Relaxed structures from a DFT study of these cases:
- Al on Zn's site with added H near the interface of amorphous Al2O3 on amorphous InGaZn4O7
- Al on Zn's site near the interface of amorphous Al2O3 on amorphous InGaZn4O7

They can include metastable forms and reference structures, such as a clean host or a free molecule. Learned potentials proposed many of the starting structures, and made any amorphous part.

A periodic cell (Al53Ga11HIn11O155Zn43, charge +2), relaxed in r2SCAN:
274
Lattice="11 0 0 0 11 0 0 0 25.5228" pbc="T T T"
O 2.178 0.284 0.044
Zn 0.552 1.312 0.14
Al 3.614 1.32 0.065
Zn 3.583 4.342 0.061
O 5.527 3.876 0.178
Zn 2.365 6.831 0.206
O 8.557 7.726 0.192
Al 10.672 4.57 0.355
Zn 10.537 7.885 0.431
Zn 5.095 8.627 0.366
Ga 6.646 0.489 0.512
In 7.536 5.805 0.637
O 6.999 9.716 0.584
O 3.209 8.775 0.763
Zn 8.616 2.309 1.4
O 2.983 5.566 1.452
O 6.001 7.186 1.452
O 3.96 1.844 1.732
O 10.43 1.57 1.805
O 6.866 1.355 2.129
O 7.761 3.991 2.055
O 0.813 7.604 2.133
In 7.739 8.442 2.112
O 10.829 4.457 2.163
In 5.715 3.189 2.271
Zn 4.444 6.495 2.377
Zn 1.323 5.726 2.541
Zn 2.332 8.849 2.534
O 8.697 6.626 2.669
Zn 10.67 10.889 2.692
O 9.505 9.388 2.938
O 1.67 10.652 3.019
Ga 3.06 0.934 3.064
Zn 0.334 2.751 3.162
O 4.888 4.874 3.333
Zn 10.4 7.662 3.518
In 8.943 4.781 3.635
O 3.743 7.875 3.632
O 6.926 9.577 3.652
Zn 6.277 0.626 3.858
O 2.147 2.375 3.87
O 4.367 10.947 3.913
Zn 5.289 8.859 4.308
O 5.468 2.508 4.387
O 1.926 5.456 4.442
In 3.433 3.841 4.638
Ga 8.654 10.02 4.587
O 10.29 0.195 4.741
O 10.191 3.318 4.745
Zn 5.791 5.712 4.847
O 0.808 8.406 4.873
Zn 2.464 7.318 5.011
Zn 1.029 10.352 4.956
O 9.947 6.251 5.086
O 7.687 0.459 5.293
O 7.582 4.906 5.313
O 6.462 7.35 5.562
Zn 4.278 0.317 5.794
Zn 9.468 1.632 5.848
In 0.388 4.792 5.766
O 8.933 8.649 5.792
Ga 8.217 6.798 5.881
O 4.626 4.68 6.089
In 6.395 3.183 6.197
O 4.878 9.427 6.176
O 2.342 -0.001 6.296
H 4.097 8.821 6.358
In 10.734 7.961 6.64
O 1.854 3.54 6.65
O 2.864 8.039 6.817
O 5.325 1.336 7.019
Zn 1.557 1.626 7.007
Zn 7.073 0.268 7.151
O 8.035 2.14 7.253
Zn 6.019 8.306 7.314
O 0.592 6.16 7.427
Al 2.389 9.628 7.523
O 10.707 1.529 7.553
O 8.761 6.928 7.743
O 0.651 9.439 7.774
Zn 4.719 5.192 7.941
O 6.272 4.075 8.17
Zn 2.356 6.784 8.223
O 6.908 9.742 8.396
Ga 2.021 3.823 8.513
O 5.638 6.828 8.479
Zn 4.214 1.086 8.596
Zn 9.739 2.842 8.601
O 3.506 10.247 8.729
Zn 10.979 10.992 8.74
Zn 7.346 5.671 8.83
O 2.568 2.092 8.865
Zn 6.989 2.499 8.965
Zn 10.278 5.711 8.951
O 3.146 5.153 9.073
O 8.806 4.454 9.301
In 8.528 8.524 9.253
O 0.436 4.011 9.414
O 2.349 7.755 9.832
O 9.511 10.245 9.784
O 5.672 1.353 9.929
O 8.594 2.079 10.133
O 10.39 7.209 10.197
Zn 5.827 10.274 10.187
O 1.146 0.042 10.317
O 7.539 7.112 10.406
Zn 5.534 7.291 10.358
In 2.834 9.632 10.694
Ga 8.586 0.447 10.955
In 2.153 1.747 11.008
Ga 1.044 7.306 11.023
O 4.792 8.898 11.146
Ga 8.438 3.717 11.153
Zn 3.459 5.157 11.225
O 6.591 3.908 11.286
Ga 5.386 2.475 11.394
O 3.703 3.228 11.428
Zn 0.429 4.422 11.386
Zn 10.817 10.069 11.512
O 7.223 10.409 11.46
O 3.554 0.342 11.748
O 9.621 4.991 11.821
Zn 8.948 6.963 11.78
O 4.95 6.191 11.905
O 1.695 5.815 12.003
O 1.21 8.835 12.029
O 0.721 2.7 12.178
O 9.79 0.468 12.313
O 9.435 8.668 12.63
Zn 6.442 5.309 12.764
O 8.444 2.688 12.879
Zn 4.758 7.89 12.963
O 5.656 1.636 13.102
Zn 7.802 9.584 13.108
Ga 10.189 2.067 13.213
Al 4.153 0.531 13.381
O 7.988 6.252 13.584
Zn 0.027 8.587 13.71
Zn 9.665 5.319 13.806
O 3.025 7.551 13.845
Al 2.015 6.092 14.025
Ga 7.112 2.439 14.123
Zn 4.32 3.271 14.095
O 6.349 8.342 14.09
O 3.208 1.671 14.216
Zn 1.598 2.702 14.159
O 2.729 4.442 14.196
O 0.22 6.675 14.208
O 6.179 4.09 14.318
O 4.242 9.987 14.298
O 10.485 3.741 14.393
O 0.233 1.289 14.459
O 7.206 10.662 14.618
O 1.251 9.644 14.812
Al 2.868 8.93 14.931
Al 7.563 7.321 14.974
Al 5.787 9.78 15.266
Al 0.376 0.005 15.563
O 7.809 1.908 15.756
O 9.059 7.828 15.811
O 9.718 10.423 15.942
Al 8.14 0.199 15.983
O 4.339 5.696 16
O 1.816 6.014 15.958
Al 0.181 6.718 16.049
O 4.587 3.243 16.143
Al 10.75 3.769 16.116
Al 2.951 4.452 16.142
Al 5.895 4.789 16.062
O 1.492 3.259 16.245
O 6.807 6.383 16.222
O 5.315 0.16 16.55
O 10.104 5.419 16.579
O 3.193 8.425 16.575
O 6.387 8.906 16.695
O 7.396 4.161 16.974
Al 9.729 8.967 16.963
O 0.913 0.521 17.075
Al 4.833 1.786 17.111
O 0.337 8.202 17.051
O 9.847 2.858 17.248
Al 3.523 6.496 17.414
Al 1.611 1.996 17.529
Al 7.955 2.536 17.537
Al 8.554 5.364 17.547
O 7.735 0.037 17.722
Al 6.425 7.464 17.8
Al 1.93 8.662 17.822
O 3.281 1.542 17.938
O 3.061 4.732 17.923
Al 6.081 10.252 17.98
O 6.16 2.343 18.202
O 5.031 6.549 18.434
O 7.788 6.604 18.562
O 2.42 7.201 18.618
O 9.469 9.429 18.663
O 2.224 10.034 18.846
O 1.088 2.94 18.921
O 8.777 1.907 19.11
Al 10.195 3.069 19.113
O 9.172 4.574 19.096
O 5.973 8.822 19.074
Al 8.939 0.144 19.247
O 5.087 0.14 19.321
Al 3.324 0.351 19.255
Al 2.503 4.179 19.477
Al 5.737 3.095 19.724
O 3.933 3.101 20.108
O 6.453 4.689 20.057
O 1.132 5.286 20.068
Al 5.188 5.927 20.083
O 0.72 8.405 20.145
Al 9.992 8.5 20.062
Al 8.18 5.617 20.155
O 10.669 0.248 20.268
Al 2.012 6.956 20.327
Al 1.179 10.138 20.42
O 9.334 6.985 20.472
O 3.566 5.575 20.64
Al 5.029 8.644 20.568
O 7.75 10.8 20.56
O 2.439 0.427 20.796
Al 6.099 0.341 20.857
O 10.533 3.025 20.955
O 3.297 8.334 20.975
O 5.902 2.064 21.152
O 5.844 7.158 21.194
Al 0.567 4.362 21.429
Al 10.74 1.421 21.679
O 9.513 9.179 21.652
O 5.287 9.985 21.662
Al 4.255 2.62 21.849
O 8.362 5.538 22.031
O 2.176 3.762 22.074
O 1.818 6.625 22.143
Al 9.017 7.289 22.192
Al 8.396 10.477 22.232
O 0.95 10.055 22.366
O 9.231 1.118 22.533
Al 3.28 5.333 22.511
Al 2.349 0.308 22.584
Al 2.955 8.072 22.738
O 3.956 1.143 22.787
O 4.702 4.073 22.824
O 6.831 0.314 23.01
O 1.06 1.598 22.967
O 10.783 4.813 22.975
O 7.625 7.919 23.019
Al 5.96 7.218 23.081
O 4.192 6.834 23.173
Al 8.952 4.569 23.341
O 10.413 7.487 23.297
O 7.548 3.371 23.407
Al 10.606 9.306 23.376
Al 5.066 10.564 23.389
O 3.25 9.841 23.502
Al 7.894 1.651 23.554
Al 0.784 6.349 23.648
Al 1.643 3.253 23.786
O 8.957 9.938 23.906
Al 6.034 4.204 23.994
O 2.297 5.099 24.122
O 5.752 8.863 24.095
O 6.507 5.873 24.218
O 1.907 7.867 24.211
Al 7.7 8.873 24.557
O 3.004 2.708 24.789
Al 2.113 9.548 25.015
O 5.043 0.396 25.105
O 0.388 3.157 25.114
O 9.066 4.729 25.132
O 0.287 9.541 25.102
O 8.015 1.466 25.284
O 0.356 6.13 25.445

A periodic cell (Al53Ga11HIn11O155Zn43, charge +2), relaxed in r2SCAN:
274
Lattice="11 0 0 0 11 0 0 0 25.5228" pbc="T T T"
O 2.171 0.292 0.037
Al 3.607 1.328 0.048
Zn 0.54 1.315 0.136
Zn 3.573 4.355 0.063
O 5.513 3.873 0.182
Zn 2.357 6.837 0.204
O 8.541 7.738 0.203
Al 10.667 4.577 0.353
Zn 10.52 7.891 0.432
Zn 5.077 8.628 0.366
Ga 6.637 0.496 0.503
In 7.53 5.816 0.646
O 6.985 9.724 0.597
O 3.193 8.781 0.769
Zn 8.606 2.33 1.395
O 2.981 5.583 1.459
O 5.982 7.187 1.451
O 3.951 1.839 1.721
O 10.415 1.576 1.801
O 6.848 1.366 2.125
O 7.737 3.99 2.072
O 0.793 7.609 2.134
In 7.695 8.446 2.134
O 10.822 4.466 2.158
In 5.685 3.185 2.276
Zn 4.439 6.504 2.4
Zn 1.315 5.736 2.545
Zn 2.32 8.837 2.547
O 8.669 6.63 2.658
Zn 10.642 10.891 2.683
O 9.472 9.39 2.947
Ga 3.03 0.918 3.026
O 1.642 10.648 2.994
Zn 0.322 2.758 3.16
O 4.868 4.859 3.345
Zn 10.393 7.673 3.522
In 8.935 4.799 3.633
O 3.751 7.897 3.653
O 6.884 9.564 3.696
Zn 6.291 0.575 3.813
O 2.141 2.366 3.857
O 4.344 10.923 3.89
O 5.391 2.457 4.436
O 1.92 5.472 4.443
Zn 5.201 8.937 4.442
Ga 8.641 10.029 4.594
O 10.277 0.202 4.734
O 10.182 3.344 4.73
In 3.399 3.851 4.662
Zn 5.739 5.747 4.853
O 0.825 8.416 4.873
Zn 1.026 10.369 4.946
O 9.93 6.281 5.078
Zn 2.497 7.327 5.05
O 7.671 0.472 5.298
O 7.549 4.976 5.294
O 6.386 7.396 5.568
Zn 4.293 0.68 5.652
In 0.373 4.809 5.759
O 8.911 8.661 5.802
Zn 9.451 1.624 5.856
Ga 8.174 6.833 5.883
O 4.625 4.682 6.1
O 2.414 0.041 6.218
In 6.426 3.228 6.195
O 5.209 9.809 6.339
O 1.851 3.54 6.628
In 10.725 7.958 6.625
O 2.994 8.018 6.801
Zn 6.873 0.067 7.031
Zn 1.556 1.614 6.989
O 5.336 1.453 7.063
H 4.648 9.942 7.141
O 8.106 2.274 7.189
Zn 5.891 8.195 7.332
O 0.596 6.17 7.415
Al 2.452 9.609 7.389
O 10.721 1.51 7.542
O 8.74 6.921 7.731
O 0.715 9.456 7.677
Zn 4.702 5.115 7.981
O 6.274 4.049 8.202
Zn 2.393 6.799 8.186
Zn 9.707 2.85 8.542
Ga 1.999 3.819 8.498
O 5.609 6.762 8.522
O 6.873 9.669 8.453
Zn 4.209 1.13 8.615
O 3.603 10.225 8.589
Zn 0.008 10.96 8.699
O 2.552 2.087 8.852
Zn 6.992 2.4 8.877
Zn 7.338 5.64 8.853
Zn 10.285 5.709 8.945
O 3.116 5.145 9.073
In 8.513 8.506 9.248
O 8.816 4.463 9.308
O 0.42 4.002 9.396
O 2.364 7.752 9.808
O 9.542 10.217 9.753
O 5.681 1.33 9.928
O 8.582 2.065 10.091
O 10.407 7.204 10.19
Zn 5.87 10.259 10.203
O 1.204 0.009 10.256
O 7.547 7.091 10.418
Zn 5.549 7.27 10.387
In 2.869 9.623 10.624
Ga 8.623 0.438 10.923
In 2.156 1.733 11.005
Ga 1.067 7.3 11.008
Ga 8.44 3.703 11.122
O 4.804 8.892 11.139
Zn 3.461 5.14 11.228
O 6.601 3.911 11.296
Ga 5.408 2.475 11.378
O 3.716 3.212 11.4
Zn 0.427 4.42 11.367
Zn 10.851 10.046 11.466
O 7.264 10.416 11.471
O 3.567 0.324 11.714
O 9.621 4.974 11.82
Zn 8.968 6.953 11.776
O 4.946 6.178 11.925
O 1.7 5.808 11.994
O 1.24 8.83 12.009
O 9.861 0.477 12.246
O 0.74 2.704 12.169
O 9.453 8.663 12.621
Zn 6.455 5.302 12.767
O 8.451 2.654 12.857
Zn 4.757 7.886 12.967
O 5.66 1.629 13.088
Zn 7.824 9.575 13.111
Ga 10.201 2.061 13.192
Al 4.159 0.521 13.352
O 7.996 6.249 13.586
Zn 0.055 8.584 13.685
Zn 9.671 5.314 13.799
O 3.027 7.547 13.847
Al 2.02 6.087 14.023
Ga 7.121 2.426 14.109
Zn 4.325 3.259 14.087
O 6.356 8.34 14.086
O 3.203 1.663 14.173
Zn 1.598 2.701 14.156
O 2.734 4.438 14.193
O 0.227 6.672 14.204
O 6.187 4.077 14.318
O 4.248 9.985 14.286
O 10.487 3.735 14.385
O 0.228 1.286 14.453
O 7.216 10.659 14.614
O 1.257 9.644 14.805
Al 2.873 8.931 14.926
Al 7.567 7.317 14.973
Al 5.792 9.78 15.258
Al 0.377 0.002 15.556
O 7.809 1.906 15.752
O 9.057 7.825 15.816
O 9.72 10.421 15.942
Al 8.143 0.199 15.983
O 4.342 5.689 16.001
O 1.821 6.011 15.958
Al 0.184 6.716 16.044
O 4.577 3.234 16.134
Al 10.749 3.765 16.109
Al 2.955 4.445 16.138
Al 5.899 4.784 16.056
O 1.492 3.256 16.24
O 6.806 6.38 16.219
O 5.315 0.159 16.544
O 10.106 5.416 16.573
O 3.195 8.428 16.572
O 6.381 8.904 16.691
O 7.395 4.16 16.975
O 0.339 8.201 17.047
Al 9.731 8.965 16.963
O 0.918 0.518 17.066
Al 4.831 1.782 17.108
O 9.846 2.857 17.246
Al 3.519 6.491 17.411
Al 1.609 1.995 17.526
Al 7.953 2.535 17.533
Al 8.554 5.365 17.543
O 7.732 0.035 17.721
Al 6.421 7.461 17.796
Al 1.931 8.663 17.816
O 3.278 1.541 17.938
O 3.059 4.729 17.922
Al 6.078 10.248 17.973
O 6.155 2.343 18.199
O 5.027 6.55 18.434
O 7.786 6.603 18.559
O 2.417 7.202 18.615
O 9.469 9.43 18.663
O 2.218 10.034 18.845
O 1.085 2.939 18.918
O 8.774 1.908 19.107
Al 10.193 3.07 19.11
O 9.171 4.576 19.094
O 5.972 8.822 19.073
Al 8.935 0.144 19.245
O 5.082 0.138 19.316
Al 3.319 0.349 19.253
Al 2.496 4.179 19.474
Al 5.731 3.097 19.721
O 3.928 3.104 20.109
O 6.448 4.69 20.057
O 1.128 5.288 20.066
Al 5.184 5.929 20.083
O 0.715 8.405 20.15
Al 9.987 8.502 20.064
Al 8.176 5.618 20.152
O 10.665 0.249 20.268
Al 2.008 6.958 20.325
Al 1.174 10.138 20.42
O 9.326 6.988 20.474
O 3.561 5.579 20.641
Al 5.027 8.645 20.566
O 7.746 10.803 20.56
Al 6.094 0.342 20.848
O 2.436 0.426 20.796
O 10.529 3.027 20.953
O 3.294 8.337 20.975
O 5.896 2.064 21.15
O 5.839 7.16 21.196
Al 0.559 4.368 21.428
Al 10.734 1.424 21.677
O 9.505 9.182 21.654
O 5.284 9.989 21.66
Al 4.252 2.623 21.849
O 8.354 5.541 22.032
O 2.167 3.77 22.076
O 1.812 6.629 22.142
Al 9.007 7.293 22.194
Al 8.389 10.481 22.233
O 0.943 10.059 22.369
O 9.225 1.122 22.534
Al 3.273 5.338 22.51
Al 2.341 0.311 22.584
Al 2.949 8.077 22.737
O 3.948 1.149 22.791
O 4.696 4.076 22.826
O 6.826 0.317 23.015
O 1.053 1.603 22.966
O 10.774 4.817 22.976
O 7.618 7.922 23.025
Al 5.954 7.22 23.084
O 4.186 6.839 23.175
Al 8.943 4.575 23.344
O 10.403 7.492 23.299
O 7.54 3.375 23.411
Al 10.598 9.31 23.377
Al 5.061 10.567 23.386
O 3.246 9.845 23.502
Al 7.888 1.655 23.554
Al 0.777 6.356 23.646
Al 1.633 3.26 23.784
O 8.948 9.942 23.909
Al 6.025 4.207 23.999
O 2.29 5.107 24.124
O 5.747 8.868 24.101
O 6.498 5.875 24.224
O 1.899 7.875 24.209
Al 7.691 8.878 24.564
O 2.994 2.721 24.788
Al 2.103 9.553 25.016
O 5.037 0.402 25.099
O 0.379 3.163 25.112
O 9.056 4.732 25.138
O 0.277 9.547 25.105
O 8.009 1.474 25.286
O 0.348 6.139 25.444

A periodic cell (Al53Ga11HIn11O155Zn43, charge +2), relaxed in r2SCAN:
274
Lattice="11 0 0 0 11 0 0 0 25.5228" pbc="T T T"
O 2.171 0.285 0.048
Al 3.607 1.321 0.05
Zn 0.542 1.315 0.144
Zn 3.573 4.321 0.076
Zn 2.408 6.796 0.133
O 5.514 3.868 0.179
O 8.553 7.738 0.2
Al 10.672 4.581 0.355
Zn 10.535 7.886 0.444
Zn 5.083 8.635 0.363
Ga 6.646 0.496 0.501
O 6.997 9.724 0.585
In 7.538 5.821 0.651
O 3.192 8.767 0.755
Zn 8.608 2.334 1.392
O 2.966 5.573 1.445
O 5.983 7.2 1.459
O 3.937 1.861 1.714
O 10.417 1.577 1.81
O 6.86 1.369 2.117
O 7.744 4.001 2.066
In 7.728 8.455 2.121
O 10.821 4.472 2.164
O 0.748 7.611 2.161
In 5.695 3.19 2.269
Zn 4.429 6.493 2.367
Zn 1.314 5.75 2.539
Zn 2.267 8.839 2.502
O 8.664 6.629 2.664
Zn 10.649 10.902 2.708
Ga 3.022 0.941 3.028
O 9.491 9.392 2.977
O 1.643 10.649 3.017
Zn 0.318 2.772 3.16
O 4.843 4.859 3.325
In 8.924 4.803 3.649
Zn 10.382 7.664 3.571
O 3.686 7.883 3.599
O 6.896 9.594 3.648
Zn 6.305 0.651 3.846
O 2.131 2.377 3.861
O 4.35 10.971 3.867
Zn 5.137 8.993 4.154
O 5.464 2.499 4.394
O 1.918 5.478 4.451
Ga 8.645 10.039 4.606
O 10.18 3.34 4.747
In 3.396 3.846 4.664
O 10.292 0.198 4.764
Zn 5.756 5.711 4.806
O 0.843 8.397 4.939
Zn 1.039 10.348 4.971
O 9.909 6.285 5.108
Zn 2.504 7.326 5.062
O 7.66 0.449 5.333
O 7.555 4.936 5.307
O 6.353 7.333 5.571
Zn 4.324 0.495 5.733
In 0.371 4.817 5.766
O 8.895 8.67 5.816
Zn 9.49 1.645 5.868
Ga 8.123 6.851 5.919
H 6.193 9.828 5.987
O 4.611 4.684 6.099
O 5.237 9.69 6.068
In 6.404 3.234 6.195
O 2.432 -0.001 6.252
O 1.831 3.526 6.635
In 10.693 7.959 6.671
O 3.139 8 6.847
O 5.323 1.464 7.033
Zn 1.577 1.591 7.015
Zn 5.26 8.072 7.146
O 8.07 2.203 7.242
Zn 7.098 0.396 7.252
O 0.608 6.173 7.429
Al 2.539 9.605 7.446
O 10.728 1.476 7.557
O 8.755 6.957 7.747
O 0.798 9.385 7.721
Zn 4.7 5.134 7.985
O 6.305 4.123 8.171
Zn 2.341 6.794 8.235
O 6.81 9.912 8.447
Ga 2.009 3.801 8.501
O 5.581 6.818 8.508
Zn 4.241 1.099 8.603
Zn 9.783 2.824 8.616
O 3.585 10.237 8.702
Zn 0.035 10.899 8.705
Zn 7.362 5.699 8.845
O 2.568 2.071 8.85
Zn 7.011 2.563 8.99
Zn 10.287 5.71 8.982
O 3.119 5.13 9.075
In 8.299 8.614 9.12
O 8.814 4.453 9.299
O 0.43 3.976 9.408
O 9.524 10.181 9.721
O 5.685 1.402 9.932
O 2.446 7.713 9.867
O 8.614 2.071 10.116
O 10.49 7.146 10.245
Zn 5.821 10.322 10.2
O 1.174 0.003 10.291
O 7.547 7.136 10.371
Zn 5.524 7.312 10.374
In 2.86 9.629 10.673
Ga 8.626 0.417 10.901
In 2.151 1.729 10.998
Ga 1.125 7.276 11.055
Ga 8.456 3.704 11.157
Zn 3.484 5.145 11.237
O 4.813 8.921 11.175
O 6.61 3.91 11.287
Ga 5.391 2.488 11.407
O 3.702 3.221 11.423
Zn 0.441 4.424 11.388
Zn 10.813 9.991 11.461
O 7.254 10.413 11.452
O 3.571 0.347 11.732
Zn 9.005 6.99 11.705
O 9.63 4.979 11.817
O 4.969 6.19 11.913
O 1.735 5.782 12.037
O 1.253 8.828 12.03
O 9.852 0.463 12.236
O 0.739 2.698 12.171
O 9.463 8.675 12.62
Zn 6.473 5.318 12.763
O 8.457 2.658 12.872
Zn 4.77 7.894 12.971
O 5.658 1.639 13.109
Zn 7.82 9.583 13.097
Ga 10.204 2.042 13.183
Al 4.155 0.529 13.374
O 8.011 6.266 13.567
Zn 0.055 8.585 13.701
Zn 9.682 5.33 13.791
O 3.042 7.545 13.856
Al 2.038 6.083 14.034
Ga 7.126 2.434 14.122
Zn 4.33 3.257 14.1
O 6.367 8.347 14.088
O 3.202 1.663 14.208
Zn 1.598 2.705 14.157
O 2.746 4.433 14.213
O 0.242 6.675 14.212
O 6.195 4.088 14.315
O 4.253 9.987 14.294
O 10.499 3.746 14.38
O 0.225 1.288 14.456
O 7.223 10.663 14.613
O 1.265 9.646 14.814
Al 2.881 8.931 14.931
Al 7.58 7.319 14.963
Al 5.801 9.782 15.258
Al 0.384 0.005 15.56
O 7.814 1.907 15.76
O 9.066 7.83 15.81
O 9.727 10.424 15.945
Al 8.149 0.2 15.984
O 4.351 5.692 16.005
O 1.835 6.016 15.97
Al 0.197 6.716 16.05
O 4.594 3.238 16.141
Al 10.752 3.768 16.105
Al 2.966 4.442 16.146
Al 5.908 4.789 16.055
O 1.495 3.26 16.246
O 6.82 6.384 16.214
O 5.323 0.162 16.545
O 10.113 5.42 16.576
O 3.202 8.428 16.577
O 6.384 8.906 16.693
O 7.4 4.163 16.975
Al 9.737 8.966 16.962
O 0.92 0.522 17.071
Al 4.839 1.783 17.111
O 0.345 8.202 17.05
O 9.851 2.862 17.245
Al 3.522 6.494 17.409
Al 1.614 1.998 17.528
Al 7.96 2.539 17.536
Al 8.56 5.369 17.541
O 7.737 0.033 17.722
Al 6.427 7.463 17.794
Al 1.936 8.663 17.818
O 3.284 1.544 17.938
O 3.071 4.727 17.927
Al 6.083 10.249 17.974
O 6.163 2.343 18.204
O 5.031 6.555 18.434
O 7.79 6.604 18.559
O 2.42 7.201 18.615
O 9.474 9.429 18.662
O 2.222 10.034 18.846
O 1.091 2.938 18.923
O 8.782 1.907 19.106
Al 10.198 3.072 19.108
O 9.174 4.576 19.093
O 5.98 8.824 19.076
Al 8.939 0.143 19.243
O 5.084 0.139 19.315
Al 3.322 0.351 19.252
Al 2.502 4.177 19.477
Al 5.737 3.099 19.722
O 3.933 3.102 20.114
O 6.451 4.692 20.057
O 1.131 5.288 20.063
Al 5.186 5.931 20.081
Al 9.991 8.5 20.062
Al 8.179 5.618 20.15
O 0.719 8.404 20.15
O 10.669 0.248 20.269
Al 2.009 6.957 20.323
Al 1.177 10.139 20.419
O 9.332 6.986 20.472
O 3.564 5.578 20.642
Al 5.031 8.646 20.565
O 7.75 10.805 20.559
Al 6.097 0.341 20.845
O 2.438 0.427 20.795
O 10.531 3.03 20.953
O 3.297 8.337 20.971
O 5.905 2.064 21.151
O 5.838 7.159 21.199
Al 0.56 4.37 21.426
Al 10.736 1.426 21.674
O 9.505 9.181 21.651
O 5.288 9.989 21.659
Al 4.264 2.621 21.851
O 8.354 5.543 22.032
O 2.166 3.774 22.077
O 1.812 6.625 22.139
Al 9.006 7.295 22.189
Al 8.393 10.483 22.231
O 0.946 10.057 22.369
O 9.227 1.125 22.531
Al 3.275 5.336 22.509
Al 2.345 0.312 22.581
Al 2.948 8.08 22.729
O 3.955 1.146 22.788
O 4.7 4.077 22.826
O 6.829 0.317 23.017
O 1.055 1.602 22.964
O 10.777 4.817 22.976
O 7.619 7.921 23.025
Al 5.953 7.222 23.086
O 4.183 6.841 23.18
Al 8.944 4.578 23.344
O 10.4 7.491 23.296
O 7.542 3.378 23.412
Al 10.601 9.308 23.377
Al 5.065 10.568 23.385
O 3.248 9.847 23.5
Al 7.891 1.658 23.55
Al 0.768 6.358 23.639
Al 1.63 3.256 23.781
O 8.953 9.943 23.905
Al 6.028 4.211 24
O 2.299 5.109 24.126
O 5.747 8.869 24.097
O 6.498 5.88 24.232
O 1.893 7.879 24.195
Al 7.698 8.879 24.56
O 2.993 2.707 24.775
Al 2.103 9.549 25.009
O 5.039 0.398 25.104
O 0.384 3.163 25.117
O 9.062 4.737 25.137
O 0.279 9.544 25.107
O 8.019 1.475 25.281
O 0.358 6.139 25.442
